Relaxed structures from a DFT study of interstitial H in amorphous In-Zn oxide (In:Zn = 2:1)

They can include metastable forms and reference structures, such as a clean host or a free molecule. Learned potentials proposed many of the starting structures, and made any amorphous part.

A periodic cell (HIn48O96Zn24, charge -1), relaxed in r2SCAN:
169
Lattice="13.0295 0 0 0 13.0295 0 0 0 13.0295" pbc="T T T"
In 9.008 6.275 0.129
O 0.424 11.784 0.117
O 0.203 2.266 0.249
O 9.473 2.634 0.308
O 10.978 5.338 0.321
O 6.863 6.268 0.525
H 4.556 4.608 0.641
O 0.398 6.729 0.627
In 7.675 1.631 0.737
In 2.191 2.245 0.801
Zn 1.772 5.298 0.789
O 10.15 7.972 0.825
O 3.192 6.686 0.984
O 8.106 9.759 1.018
In 12.322 10.321 1.024
O 4.279 1.899 1.117
O 5.358 10.24 1.139
Zn 2.107 11.881 1.078
In 6.477 8.32 1.238
In 12.435 0.546 1.254
Zn 4.832 0.025 1.364
In 1.768 8.272 1.45
In 10.699 3.699 1.649
In 6.9 4.494 1.599
O 6.853 12.719 1.602
In 11.697 6.814 1.802
O 1.546 0.552 1.961
O 2.226 3.961 2.067
O 8.897 5.043 2.132
O 11.487 11.854 2.08
O 12.78 8.793 2.305
O 2.283 10.272 2.274
O 11.502 1.979 2.527
O 6.77 2.491 2.459
Zn 9.269 8.993 2.496
Zn 4.728 2.863 2.725
O 11.806 4.994 2.934
In 3.891 6.355 2.896
O 5.371 4.784 3.004
O 7.799 7.781 2.98
O 5.065 8.107 3.03
In 4.394 10.291 2.985
O 4.246 12.421 3.074
O 8.98 0.41 3.416
O 2.087 7.364 3.421
In 7.573 11.812 3.442
O 10.529 7.665 3.455
Zn 2.675 0.419 3.596
Zn 10.472 11.937 3.654
In 9.016 6.193 3.927
O 9.228 10.468 3.928
O 3.384 2.229 4.009
Zn 2.266 3.801 3.965
Zn 1.694 10.713 4.13
O 6.213 10.413 4.22
In 10.532 1.691 4.325
In 7.405 1.796 4.354
In 12.174 8.591 4.387
O 8.969 3.093 4.572
In 6.531 8.304 4.615
O 3.555 5.413 4.784
O 3.568 10.43 4.938
O 1.522 12.509 4.851
In 12.146 4.733 4.951
O 7.176 6.238 5.109
O 11.319 12.931 5.087
In 5.575 4.919 5.157
O 6.89 12.953 5.166
In 1.764 6.499 5.291
O 12.725 6.77 5.316
O 0.702 9.581 5.305
O 5.903 2.886 5.405
O 1.214 4.373 5.476
Zn 5.202 11.738 5.516
O 10.213 5.617 5.597
Zn 0.042 0.407 5.685
Zn 4.242 1.873 5.683
O 11.494 2.947 5.729
Zn 9.303 9.781 5.882
O 11.097 9.103 6.143
O 4.103 0.093 6.302
O 7.815 8.561 6.277
In 9.584 3.719 6.509
In 3.208 9.178 6.475
Zn 2.406 12.34 6.644
O 5.061 8.248 6.722
O 1.107 1.606 6.778
In 11.275 7.024 7.048
Zn 10.688 12.551 7.042
O 9.385 1.011 7.095
O 2.358 7.374 7.091
O 7.745 4.317 7.156
O 5.441 5.426 7.246
O 9.191 11.218 7.232
In 7.614 12.778 7.225
In 1.952 3.497 7.346
In 7.547 6.393 7.314
In 12.929 10.097 7.265
Zn 6.504 9.446 7.406
O 5.893 11.295 7.421
O 12.6 12.2 7.393
O 3.91 2.717 7.485
O 2.056 10.545 7.479
In 6.019 3.342 7.742
O 12.668 5.443 7.792
O 6.384 1.288 7.948
O 9.465 6.822 8.032
Zn 4.376 0.782 8.186
In 4.135 6.671 8.208
O 12.648 8.221 8.18
O 10.168 3.708 8.465
In 0.63 0.758 8.648
Zn 1.001 6.655 8.564
O 2.614 5.21 8.665
O 2.574 12.952 8.737
Zn 9.982 1.768 8.756
In 12.128 3.836 8.96
O 7.109 9.574 9.239
O 11.89 1.653 9.317
O 1.151 3.033 9.305
In 9.071 10.718 9.373
Zn 2.122 10.923 9.372
O 7.689 12.389 9.418
O 6.99 6.539 9.525
In 5.726 11.356 9.621
O 6.239 3.215 9.817
O 4.173 7.938 9.839
O 0.291 10.43 9.768
O 10.681 12.074 9.873
O 10.095 9.04 10.024
O 5.013 0.332 10.087
In 6.931 1.292 10.145
In 9.283 6.93 10.057
In 12.262 8.61 10.268
O 9.028 1.889 10.443
O 3.65 10.98 10.439
In 2.681 4.089 10.5
O 0.939 7.224 10.463
In 6.286 8.271 10.678
O 0.907 0.301 10.797
O 11.246 6.837 10.848
In 6.706 4.836 10.922
In 3.118 0.179 11.016
Zn 2.596 8.003 10.985
O 11.688 3.826 11.061
O 4.563 5.006 11.205
In 12.421 11.754 11.163
O 8.752 5.127 11.341
In 9.543 0.062 11.355
In 12.626 1.941 11.357
Zn 9.729 3.438 11.497
O 6.038 10.468 11.51
O 3.148 2.31 11.702
O 8.234 7.828 11.714
O 8.89 11.144 11.782
In 12.597 5.674 11.864
O 1.412 4.684 12.014
O 7.466 0.399 12.11
O 11.717 9.846 12.133
O 11.394 0.388 12.283
In 9.64 9.297 12.261
In 4.131 10.158 12.409
O 5.216 8.053 12.474
Zn 4.729 3.209 12.625
O 2.347 9.085 12.572
O 6.693 3.371 12.768
Zn 4.615 6.208 12.755
O 3.627 12.285 12.932
In 7.162 11.367 13.01

A periodic cell (HIn48O96Zn24, charge -1), relaxed in HSE06:
169
Lattice="13.0295 0 0 0 13.0295 0 0 0 13.0295" pbc="T T T"
In 9.001 6.284 0.115
O 0.416 11.778 0.119
O 0.231 2.234 0.224
O 9.456 2.646 0.319
O 10.958 5.342 0.316
O 6.892 6.286 0.552
O 0.388 6.724 0.63
In 7.662 1.648 0.726
H 4.575 4.612 0.694
In 2.197 2.224 0.807
Zn 1.768 5.291 0.787
O 10.137 7.97 0.809
O 3.19 6.677 1
O 8.086 9.745 1.005
In 12.316 10.328 1.024
O 4.278 1.894 1.108
O 5.337 10.221 1.148
Zn 2.099 11.868 1.082
In 12.436 0.552 1.247
In 6.474 8.327 1.233
Zn 4.827 0.014 1.362
In 1.766 8.261 1.458
In 6.897 4.503 1.598
O 6.856 12.709 1.597
In 10.67 3.716 1.653
In 11.683 6.818 1.78
O 1.541 0.547 1.962
O 2.2 3.937 2.058
O 11.5 11.864 2.075
O 8.886 5.038 2.152
O 12.776 8.797 2.289
O 2.288 10.255 2.281
O 11.48 1.989 2.498
O 6.777 2.49 2.456
Zn 9.262 8.999 2.484
Zn 4.731 2.872 2.707
O 11.793 5.006 2.92
In 3.908 6.366 2.899
O 5.384 4.792 3.011
O 7.809 7.784 2.985
O 5.085 8.103 3.046
In 4.392 10.286 2.991
O 4.234 12.403 3.065
O 8.974 0.412 3.422
O 2.099 7.355 3.424
O 10.534 7.659 3.431
In 7.568 11.825 3.447
Zn 2.678 0.42 3.595
Zn 10.461 11.959 3.634
In 9.017 6.206 3.92
O 9.218 10.483 3.914
O 3.402 2.228 4.008
Zn 2.282 3.798 3.962
Zn 1.708 10.701 4.141
O 6.215 10.419 4.214
In 10.54 1.703 4.304
In 7.408 1.796 4.348
In 12.166 8.564 4.376
O 8.97 3.064 4.594
In 6.562 8.317 4.596
O 3.568 5.416 4.77
In 12.15 4.751 4.926
O 3.575 10.386 4.95
O 1.539 12.504 4.86
O 7.177 6.247 5.114
O 11.317 12.954 5.074
In 5.582 4.924 5.158
O 6.902 12.961 5.17
In 1.774 6.487 5.282
O 12.739 6.763 5.314
O 0.645 9.606 5.279
O 5.922 2.898 5.403
O 1.224 4.376 5.481
Zn 5.216 11.73 5.529
O 10.214 5.631 5.581
Zn 0.05 0.386 5.684
Zn 4.27 1.868 5.678
O 11.492 2.976 5.684
Zn 9.295 9.778 5.881
O 11.076 9.064 6.117
O 4.113 0.088 6.301
O 7.787 8.572 6.274
In 9.597 3.742 6.492
In 3.224 9.174 6.513
Zn 2.417 12.335 6.651
O 1.088 1.608 6.792
O 5.038 8.245 6.818
Zn 10.68 12.542 7.018
O 9.379 0.982 7.122
In 11.268 7.029 7.052
O 2.356 7.365 7.073
O 7.758 4.317 7.154
O 5.446 5.419 7.245
In 12.926 10.092 7.229
O 9.185 11.204 7.244
In 7.615 12.775 7.236
In 1.967 3.482 7.344
In 7.544 6.378 7.319
Zn 6.5 9.446 7.435
O 5.904 11.302 7.439
O 12.592 12.178 7.387
O 3.922 2.718 7.472
O 2.045 10.529 7.476
In 6.039 3.337 7.734
O 12.637 5.472 7.826
O 6.392 1.287 7.951
O 9.455 6.822 8.034
Zn 4.381 0.785 8.183
In 4.133 6.659 8.21
O 12.623 8.255 8.17
O 10.198 3.69 8.429
In 0.626 0.756 8.647
Zn 0.994 6.669 8.556
O 2.626 5.199 8.667
O 2.564 12.952 8.728
Zn 9.991 1.768 8.76
In 12.135 3.839 8.965
O 11.907 1.655 9.324
O 1.151 3.051 9.286
O 7.097 9.583 9.269
In 9.073 10.729 9.379
Zn 2.108 10.941 9.37
O 7.683 12.383 9.427
O 6.988 6.532 9.527
In 5.728 11.361 9.64
O 6.279 3.211 9.802
O 0.295 10.433 9.813
O 4.175 7.89 9.862
O 10.674 12.068 9.903
O 10.09 9.053 10.024
O 5.01 0.335 10.086
In 6.937 1.284 10.14
In 9.29 6.938 10.054
In 12.257 8.625 10.259
O 9.033 1.877 10.448
O 0.929 7.257 10.44
O 3.652 10.981 10.434
In 2.665 4.091 10.502
In 6.284 8.258 10.675
O 0.91 0.297 10.786
O 11.248 6.854 10.849
In 6.709 4.828 10.908
In 3.12 0.181 11.016
Zn 2.585 8.004 10.993
O 11.697 3.823 11.058
O 4.572 4.967 11.228
In 12.419 11.754 11.175
O 8.744 5.133 11.336
In 9.545 0.061 11.367
In 12.621 1.929 11.352
Zn 9.724 3.438 11.505
O 6.03 10.489 11.53
O 3.134 2.313 11.696
O 8.244 7.827 11.694
O 8.896 11.153 11.813
In 12.58 5.681 11.864
O 1.404 4.726 11.992
O 7.472 0.41 12.114
O 11.701 9.853 12.147
In 9.636 9.297 12.248
O 11.394 0.393 12.283
In 4.134 10.166 12.411
O 5.241 8.044 12.471
Zn 4.724 3.224 12.621
O 2.378 9.073 12.594
O 6.693 3.385 12.778
Zn 4.613 6.21 12.755
O 3.612 12.282 12.924
In 7.17 11.366 13.014

A periodic cell (HIn48O96Zn24, charge -1), relaxed in r2SCAN:
169
Lattice="13.0295 0 0 0 13.0295 0 0 0 13.0295" pbc="T T T"
O 0.454 11.77 0.077
O 0.235 2.263 0.223
In 8.987 6.308 0.16
O 9.521 2.655 0.295
O 11.002 5.364 0.322
O 6.778 6.307 0.585
O 0.437 6.744 0.633
In 7.727 1.656 0.726
In 2.238 2.251 0.8
Zn 1.789 5.301 0.775
O 10.168 7.994 0.838
O 3.294 6.595 1.014
O 8.136 9.815 1.045
In 12.384 10.3 1.012
O 4.364 2.01 1.082
Zn 2.128 11.877 1.064
In 12.462 0.546 1.218
O 5.384 10.299 1.151
In 6.505 8.377 1.273
Zn 4.846 0.095 1.353
In 1.827 8.232 1.488
In 10.738 3.717 1.645
In 6.945 4.504 1.628
O 6.866 12.748 1.614
In 11.722 6.82 1.805
O 1.56 0.547 1.926
O 2.24 3.972 2.042
O 8.929 5.108 2.12
O 11.559 11.84 2.078
O 12.822 8.785 2.323
O 2.294 10.271 2.277
O 6.888 2.496 2.42
O 11.548 1.985 2.497
Zn 9.32 9.018 2.501
Zn 4.833 2.774 2.861
O 5.372 4.767 2.947
O 11.84 4.998 2.94
In 3.974 6.351 2.96
O 7.831 7.832 2.985
O 5.075 8.157 3.033
In 4.406 10.342 2.985
O 4.234 12.464 3.042
O 9.037 0.379 3.395
O 2.146 7.34 3.446
In 7.608 11.804 3.429
O 10.562 7.668 3.463
Zn 2.634 0.404 3.588
Zn 10.517 11.928 3.635
Zn 2.288 3.807 3.939
In 9.014 6.241 3.933
O 9.263 10.472 3.935
O 3.286 2.189 3.998
Zn 1.694 10.713 4.122
O 6.224 10.442 4.219
In 10.598 1.686 4.293
In 7.482 1.758 4.304
In 12.212 8.574 4.403
O 9.034 3.081 4.47
In 6.54 8.341 4.609
O 3.649 5.394 4.846
O 5.76 2.764 4.93
O 3.582 10.465 4.939
O 1.521 12.489 4.868
In 12.154 4.732 4.965
O 7.133 6.302 5.08
O 11.345 12.93 5.082
In 5.695 4.8 5.229
O 6.937 12.948 5.174
In 1.803 6.446 5.304
O 12.752 6.754 5.329
O 0.759 9.546 5.329
O 1.243 4.359 5.48
Zn 5.227 11.755 5.528
O 10.195 5.618 5.595
Zn 0.061 0.412 5.696
Zn 4.221 1.87 5.665
O 11.495 2.952 5.742
Zn 9.307 9.803 5.888
O 11.107 9.107 6.137
O 4.126 0.106 6.336
O 7.811 8.586 6.28
In 9.517 3.69 6.439
In 3.122 9.172 6.416
O 7.52 4.225 6.706
Zn 2.423 12.346 6.661
O 1.138 1.613 6.777
O 4.993 8.296 6.784
In 11.245 7.014 7.05
Zn 10.684 12.575 7.032
O 9.38 1.045 7.071
O 2.326 7.359 7.111
O 9.198 11.243 7.232
In 7.612 12.825 7.235
O 5.454 5.459 7.337
In 7.522 6.339 7.308
In 12.913 10.1 7.279
In 1.99 3.498 7.366
Zn 6.488 9.456 7.395
O 5.923 11.326 7.41
O 12.59 12.211 7.393
O 3.99 2.77 7.459
O 2.037 10.549 7.481
O 12.651 5.442 7.79
O 6.437 1.412 8.005
O 9.422 6.76 8.038
In 6.013 3.458 8.081
Zn 4.389 0.823 8.189
In 4.12 6.74 8.216
O 12.616 8.209 8.177
O 10.076 3.743 8.399
In 0.604 0.773 8.636
Zn 0.978 6.651 8.576
O 2.657 5.205 8.723
O 2.554 12.961 8.729
Zn 9.916 1.805 8.751
In 12.063 3.833 8.914
H 7.439 4.164 9.183
O 7.097 9.599 9.23
O 11.845 1.685 9.283
O 1.133 3.04 9.299
In 9.06 10.733 9.366
Zn 2.09 10.899 9.368
O 7.687 12.407 9.408
O 6.971 6.6 9.57
In 5.706 11.326 9.592
O 0.251 10.419 9.742
O 4.164 7.88 9.937
O 10.671 12.089 9.859
O 4.973 0.239 10.035
O 10.057 9.04 10.021
In 9.229 6.928 10.076
In 6.879 1.24 10.183
O 5.646 2.93 10.288
In 12.218 8.607 10.258
O 8.972 1.925 10.443
O 3.603 10.927 10.448
In 2.672 4.071 10.543
O 0.909 7.236 10.469
In 6.305 8.309 10.694
O 0.857 0.291 10.759
O 11.215 6.83 10.825
In 6.699 4.714 10.886
In 3.071 0.132 10.977
O 11.667 3.842 11.023
Zn 2.558 8.008 11.018
In 12.4 11.755 11.149
In 9.542 0.088 11.333
In 12.631 1.968 11.337
O 8.728 5.154 11.405
Zn 9.726 3.474 11.503
O 4.544 4.915 11.541
O 6.041 10.527 11.504
O 3.047 2.231 11.695
O 8.229 7.859 11.766
O 8.89 11.172 11.778
In 12.584 5.691 11.85
O 1.384 4.69 12.013
O 7.464 0.415 12.123
O 11.717 9.847 12.129
O 11.393 0.402 12.265
Zn 4.865 2.891 12.284
In 9.638 9.329 12.28
In 4.145 10.185 12.423
O 5.258 8.187 12.504
O 2.382 9.058 12.628
Zn 4.674 6.391 12.705
O 6.7 3.432 12.821
O 3.64 12.316 12.918
In 7.163 11.396 13.021

A periodic cell (HIn48O96Zn24, charge -1), relaxed in HSE06:
169
Lattice="13.0295 0 0 0 13.0295 0 0 0 13.0295" pbc="T T T"
In 8.976 6.312 0.147
O 0.444 11.764 0.085
O 0.261 2.233 0.196
O 9.498 2.669 0.311
O 10.985 5.366 0.315
O 6.808 6.32 0.605
O 0.426 6.74 0.637
In 7.708 1.674 0.721
In 2.245 2.232 0.796
Zn 1.78 5.295 0.778
O 10.151 7.986 0.821
O 3.295 6.584 1.02
O 8.117 9.792 1.024
In 12.368 10.313 1.016
O 4.36 1.995 1.065
Zn 2.121 11.865 1.074
In 12.466 0.555 1.215
O 5.364 10.276 1.158
Zn 4.838 0.075 1.345
In 6.5 8.378 1.265
In 1.817 8.227 1.491
In 10.713 3.734 1.647
In 6.951 4.514 1.636
O 6.867 12.733 1.612
In 11.707 6.825 1.781
O 1.557 0.547 1.925
O 2.224 3.945 2.03
O 8.923 5.106 2.136
O 11.561 11.858 2.07
O 12.81 8.792 2.303
O 2.301 10.254 2.287
O 6.885 2.494 2.426
O 11.528 1.998 2.472
Zn 9.31 9.024 2.486
Zn 4.837 2.783 2.836
O 5.374 4.773 2.936
O 11.829 5.011 2.925
In 3.986 6.367 2.955
O 7.842 7.829 2.984
O 5.098 8.15 3.047
In 4.404 10.333 2.992
O 4.215 12.441 3.029
O 9.026 0.39 3.405
O 2.15 7.327 3.435
O 10.564 7.665 3.437
In 7.599 11.824 3.44
Zn 2.639 0.412 3.586
Zn 10.502 11.954 3.618
Zn 2.307 3.803 3.935
In 9.02 6.252 3.928
O 9.25 10.49 3.918
O 3.319 2.191 3.999
Zn 1.714 10.696 4.142
O 6.225 10.451 4.212
In 10.603 1.703 4.276
In 7.481 1.766 4.31
In 12.198 8.549 4.39
O 9.033 3.062 4.495
In 6.58 8.354 4.584
O 3.66 5.407 4.824
In 12.165 4.752 4.939
O 1.543 12.486 4.874
O 5.791 2.793 4.963
O 3.593 10.409 4.955
O 7.136 6.31 5.084
O 11.342 12.957 5.069
In 5.695 4.821 5.223
O 6.944 12.96 5.184
In 1.817 6.447 5.294
O 12.77 6.75 5.323
O 0.685 9.58 5.301
O 1.26 4.365 5.484
Zn 5.241 11.743 5.546
O 10.204 5.637 5.577
Zn 0.069 0.386 5.693
Zn 4.26 1.865 5.665
O 11.496 2.985 5.697
Zn 9.302 9.804 5.884
O 11.082 9.064 6.116
O 4.137 0.101 6.34
O 7.791 8.601 6.268
In 9.538 3.724 6.427
In 3.172 9.174 6.484
O 7.548 4.243 6.724
Zn 2.432 12.347 6.668
O 1.122 1.609 6.791
O 4.987 8.29 6.9
Zn 10.675 12.568 7.009
O 9.375 1.017 7.095
In 11.237 7.021 7.051
O 2.335 7.354 7.094
In 12.91 10.094 7.241
O 9.194 11.231 7.246
In 7.615 12.822 7.249
O 5.45 5.443 7.331
In 7.516 6.321 7.322
In 2.002 3.48 7.363
Zn 6.502 9.454 7.425
O 5.935 11.328 7.43
O 12.582 12.188 7.387
O 3.997 2.763 7.461
O 2.026 10.535 7.475
O 12.619 5.469 7.819
O 6.448 1.412 8.018
O 9.414 6.762 8.036
In 6.031 3.449 8.068
Zn 4.395 0.823 8.192
In 4.118 6.712 8.236
O 12.594 8.242 8.167
O 10.107 3.728 8.371
In 0.597 0.767 8.636
Zn 0.966 6.67 8.561
O 2.662 5.189 8.721
O 2.54 12.956 8.729
Zn 9.925 1.807 8.754
In 12.073 3.836 8.921
H 7.421 4.176 9.172
O 11.861 1.687 9.29
O 1.13 3.056 9.28
O 7.092 9.609 9.264
In 9.067 10.744 9.374
Zn 2.075 10.916 9.364
O 7.683 12.399 9.418
O 6.976 6.598 9.562
In 5.709 11.328 9.612
O 0.254 10.42 9.786
O 10.667 12.083 9.892
O 4.969 0.236 10.035
O 4.163 7.834 9.96
O 10.055 9.051 10.021
In 9.235 6.931 10.07
In 6.889 1.226 10.187
In 12.212 8.621 10.249
O 5.685 2.912 10.308
O 8.98 1.91 10.45
O 0.896 7.263 10.447
O 3.605 10.918 10.44
In 2.649 4.075 10.542
In 6.305 8.293 10.686
O 0.856 0.285 10.751
O 11.216 6.845 10.826
In 6.699 4.708 10.878
In 3.071 0.13 10.975
O 11.675 3.836 11.023
Zn 2.543 8.011 11.021
In 12.399 11.752 11.165
In 12.621 1.952 11.332
In 9.545 0.085 11.351
O 8.717 5.154 11.398
Zn 9.721 3.472 11.512
O 4.553 4.914 11.523
O 6.033 10.549 11.524
O 3.039 2.237 11.679
O 8.239 7.852 11.742
In 12.568 5.696 11.849
O 8.897 11.178 11.807
O 1.376 4.731 11.993
O 7.476 0.422 12.135
O 11.698 9.854 12.146
O 11.393 0.407 12.269
Zn 4.864 2.898 12.267
In 9.632 9.324 12.265
In 4.149 10.184 12.421
O 5.282 8.179 12.492
O 2.41 9.043 12.648
Zn 4.658 6.394 12.694
O 6.694 3.45 12.846
O 3.621 12.306 12.906
In 7.171 11.392 13.027

A periodic cell (HIn48O96Zn24, charge -1), relaxed in r2SCAN:
169
Lattice="13.0295 0 0 0 13.0295 0 0 0 13.0295" pbc="T T T"
In 7.22 11.396 0.001
O 0.366 11.757 0.111
O 0.097 2.216 0.206
In 9.027 6.191 0.203
O 9.454 2.732 0.349
O 11.017 5.315 0.334
O 0.386 6.776 0.575
In 7.658 1.725 0.709
In 2.09 2.204 0.737
O 6.96 6.133 0.666
H 4.588 4.634 0.82
Zn 1.712 5.312 0.78
O 3.159 6.703 0.798
O 10.185 7.951 0.832
O 4.201 1.789 0.945
O 8.16 9.771 1.004
In 12.263 10.289 1.013
O 5.404 10.287 1.127
Zn 2.062 11.842 1.053
In 12.367 0.506 1.231
In 6.577 8.291 1.198
Zn 4.815 12.956 1.299
In 1.758 8.296 1.41
O 6.838 12.78 1.618
In 10.768 3.693 1.696
O 4.775 4.592 1.775
In 11.729 6.802 1.815
O 1.496 0.519 1.923
O 2.013 3.89 1.977
O 11.413 11.822 2.057
In 6.945 4.839 2.343
O 9.084 5.095 2.251
O 12.822 8.808 2.31
O 2.32 10.259 2.268
O 6.762 2.614 2.444
Zn 4.764 2.685 2.539
Zn 9.355 9.034 2.471
O 11.515 1.948 2.555
In 3.973 6.428 2.704
O 7.912 7.773 2.923
O 11.919 5 2.955
O 5.181 8.12 2.982
In 4.427 10.292 2.968
O 4.222 12.412 3.036
O 2.177 7.364 3.33
O 8.984 0.461 3.438
In 7.572 11.883 3.447
Zn 2.652 0.412 3.537
O 10.613 7.721 3.475
Zn 10.461 11.959 3.665
Zn 2.381 3.8 3.838
O 3.459 2.198 3.89
O 9.209 10.493 3.914
In 9.165 6.266 4.016
Zn 1.766 10.694 4.132
O 6.225 10.467 4.195
In 7.42 1.839 4.345
In 10.552 1.71 4.368
In 12.276 8.576 4.409
O 3.711 5.346 4.491
In 6.729 8.418 4.514
O 8.999 3.126 4.575
O 1.539 12.488 4.815
In 12.262 4.729 4.983
In 5.787 4.997 5.025
O 3.637 10.358 4.956
O 11.31 12.928 5.102
In 1.907 6.445 5.188
O 7.352 6.44 5.228
O 6.892 13.001 5.186
O 12.86 6.76 5.296
O 0.797 9.559 5.338
O 5.92 2.919 5.392
O 1.359 4.344 5.429
Zn 5.219 11.747 5.547
Zn 4.273 1.882 5.607
O 10.339 5.635 5.643
Zn 0.047 0.358 5.657
O 11.533 2.97 5.762
Zn 9.341 9.873 5.89
O 11.128 9.13 6.124
O 4.114 0.119 6.289
O 7.767 8.789 6.279
In 9.598 3.761 6.508
In 3.12 9.172 6.513
Zn 2.398 12.423 6.641
O 1.163 1.52 6.747
O 2.377 7.281 7.046
O 9.396 1.083 7.075
O 7.729 4.361 7.078
O 5.413 5.508 7.116
In 11.273 7.028 7.054
Zn 10.696 12.607 7.109
O 9.209 11.286 7.249
In 1.972 3.457 7.31
O 4.896 8.395 7.258
In 12.918 10.112 7.266
In 7.626 12.863 7.265
O 3.913 2.71 7.415
In 7.494 6.419 7.393
Zn 6.454 9.545 7.437
O 12.6 12.207 7.397
O 2.023 10.616 7.47
O 5.924 11.416 7.471
In 5.986 3.404 7.666
O 12.675 5.416 7.739
O 6.393 1.359 8.016
O 9.426 6.869 8.04
O 12.655 8.21 8.146
Zn 4.409 0.818 8.183
In 4.147 6.663 8.302
O 10.134 3.794 8.477
Zn 1.009 6.622 8.493
In 0.611 0.76 8.638
O 2.656 5.17 8.712
Zn 9.909 1.857 8.752
O 2.599 12.99 8.772
In 12.112 3.834 8.936
O 1.12 3.016 9.231
O 11.839 1.658 9.26
O 7.136 9.623 9.256
In 9.071 10.702 9.357
Zn 2.125 10.909 9.362
O 7.748 12.481 9.466
O 6.896 6.535 9.587
O 6.081 3.387 9.73
In 5.795 11.463 9.659
O 0.306 10.369 9.77
O 10.7 12.041 9.813
O 10.065 8.995 10.009
In 9.246 6.85 10.079
O 5.014 0.4 10.163
O 4.064 7.541 10.236
In 12.191 8.571 10.221
In 6.875 1.48 10.253
O 8.993 1.939 10.445
O 0.84 7.171 10.406
O 3.695 10.918 10.376
In 2.607 4.046 10.509
In 6.393 8.336 10.713
O 0.819 0.251 10.756
O 11.204 6.782 10.817
In 3.056 0.108 10.961
O 11.66 3.803 11.033
Zn 2.342 8.097 11.006
In 6.62 4.797 11.101
In 12.382 11.702 11.145
In 9.475 0.024 11.243
In 12.503 1.873 11.327
O 8.698 5.107 11.376
Zn 9.718 3.446 11.528
O 6.075 10.52 11.514
O 2.98 2.205 11.606
O 4.461 4.763 11.665
O 8.899 11.082 11.721
In 12.556 5.645 11.847
O 8.236 7.783 11.76
O 1.356 4.655 12.009
O 7.537 0.359 12.148
O 11.72 9.791 12.108
Zn 4.233 6.594 12.19
O 11.303 0.332 12.254
Zn 4.735 2.723 12.297
O 6.598 2.966 12.342
In 9.646 9.255 12.252
In 4.179 10.171 12.394
O 5.337 8.124 12.509
O 2.344 9.174 12.568
O 3.565 12.234 12.879
